Relaxed structures: SrIr2Si2

In SrIr2Si2, every Ir atom was replaced by Ru or Pd. Each began in the structure of SrIr2Si2, and the atoms and the lattice relaxed within its symmetry.

SrIr2Si2 (I4/mmm), relaxed in LDA (Quantum ESPRESSO):
{"group": "I4/mmm", "cell": {"a": 4.082, "c": 10.221}, "sites": [["Ir", "4d", 0, 0.5, 0.25], ["Si", "4e", 0, 0, 0.37], ["Sr", "2a", 0, 0, 0]]}

SrIr2Si2 (I4/mmm), relaxed in TPSS (VASP):
{"group": "I4/mmm", "cell": {"a": 4.133, "c": 10.375}, "sites": [["Ir", "4d", 0, 0.5, 0.25], ["Si", "4e", 0, 0, 0.3692], ["Sr", "2a", 0, 0, 0]]}

SrIr2Si2 (I4/mmm), relaxed in OFR2 (VASP):
{"group": "I4/mmm", "cell": {"a": 4.119, "c": 10.391}, "sites": [["Ir", "4d", 0, 0.5, 0.25], ["Si", "4e", 0, 0, 0.368], ["Sr", "2a", 0, 0, 0]]}

SrIr2Si2 (I4/mmm), relaxed in HSE06 (our DFT code):
{"group": "I4/mmm", "cell": {"a": 4.114, "c": 10.415}, "sites": [["Ir", "4d", 0, 0.5, 0.25], ["Si", "4e", 0, 0, 0.3667], ["Sr", "2a", 0, 0, 0]]}

SrIr2Si2 (I4/mmm), relaxed in HSE03 (our DFT code):
{"group": "I4/mmm", "cell": {"a": 4.116, "c": 10.418}, "sites": [["Ir", "4d", 0, 0.5, 0.25], ["Si", "4e", 0, 0, 0.3669], ["Sr", "2a", 0, 0, 0]]}

SrRu2Si2 (I4/mmm), relaxed in PBEsol (our DFT code):
{"group": "I4/mmm", "cell": {"a": 4.219, "c": 9.96}, "sites": [["Ru", "4d", 0, 0.5, 0.25], ["Si", "4e", 0, 0, 0.3568], ["Sr", "2a", 0, 0, 0]]}

SrRu2Si2 (I4/mmm), relaxed in LDA (Quantum ESPRESSO):
{"group": "I4/mmm", "cell": {"a": 4.187, "c": 9.864}, "sites": [["Ru", "4d", 0, 0.5, 0.25], ["Si", "4e", 0, 0, 0.3577], ["Sr", "2a", 0, 0, 0]]}

SrRu2Si2 (I4/mmm), relaxed in TPSS (VASP):
{"group": "I4/mmm", "cell": {"a": 4.247, "c": 10.034}, "sites": [["Ru", "4d", 0, 0.5, 0.25], ["Si", "4e", 0, 0, 0.3563], ["Sr", "2a", 0, 0, 0]]}

SrRu2Si2 (I4/mmm), relaxed in OFR2 (VASP):
{"group": "I4/mmm", "cell": {"a": 4.225, "c": 10.07}, "sites": [["Ru", "4d", 0, 0.5, 0.25], ["Si", "4e", 0, 0, 0.3551], ["Sr", "2a", 0, 0, 0]]}

SrRu2Si2 (I4/mmm), relaxed in HSE06 (our DFT code):
{"group": "I4/mmm", "cell": {"a": 4.253, "c": 10.105}, "sites": [["Ru", "4d", 0, 0.5, 0.25], ["Si", "4e", 0, 0, 0.347], ["Sr", "2a", 0, 0, 0]]}

SrRu2Si2 (I4/mmm), relaxed in HSE03 (our DFT code):
{"group": "I4/mmm", "cell": {"a": 4.252, "c": 10.11}, "sites": [["Ru", "4d", 0, 0.5, 0.25], ["Si", "4e", 0, 0, 0.3477], ["Sr", "2a", 0, 0, 0]]}

SrPd2Si2 (I4/mmm), relaxed in LDA (Quantum ESPRESSO):
{"group": "I4/mmm", "cell": {"a": 4.224, "c": 9.867}, "sites": [["Pd", "4d", 0, 0.5, 0.25], ["Si", "4e", 0, 0, 0.3742], ["Sr", "2a", 0, 0, 0]]}

SrPd2Si2 (I4/mmm), relaxed in TPSS (VASP):
{"group": "I4/mmm", "cell": {"a": 4.292, "c": 10.002}, "sites": [["Pd", "4d", 0, 0.5, 0.25], ["Si", "4e", 0, 0, 0.375], ["Sr", "2a", 0, 0, 0]]}

SrPd2Si2 (I4/mmm), relaxed in HSE03 (our DFT code):
{"group": "I4/mmm", "cell": {"a": 4.327, "c": 9.869}, "sites": [["Pd", "4d", 0, 0.5, 0.25], ["Si", "4e", 0, 0, 0.3733], ["Sr", "2a", 0, 0, 0]]}
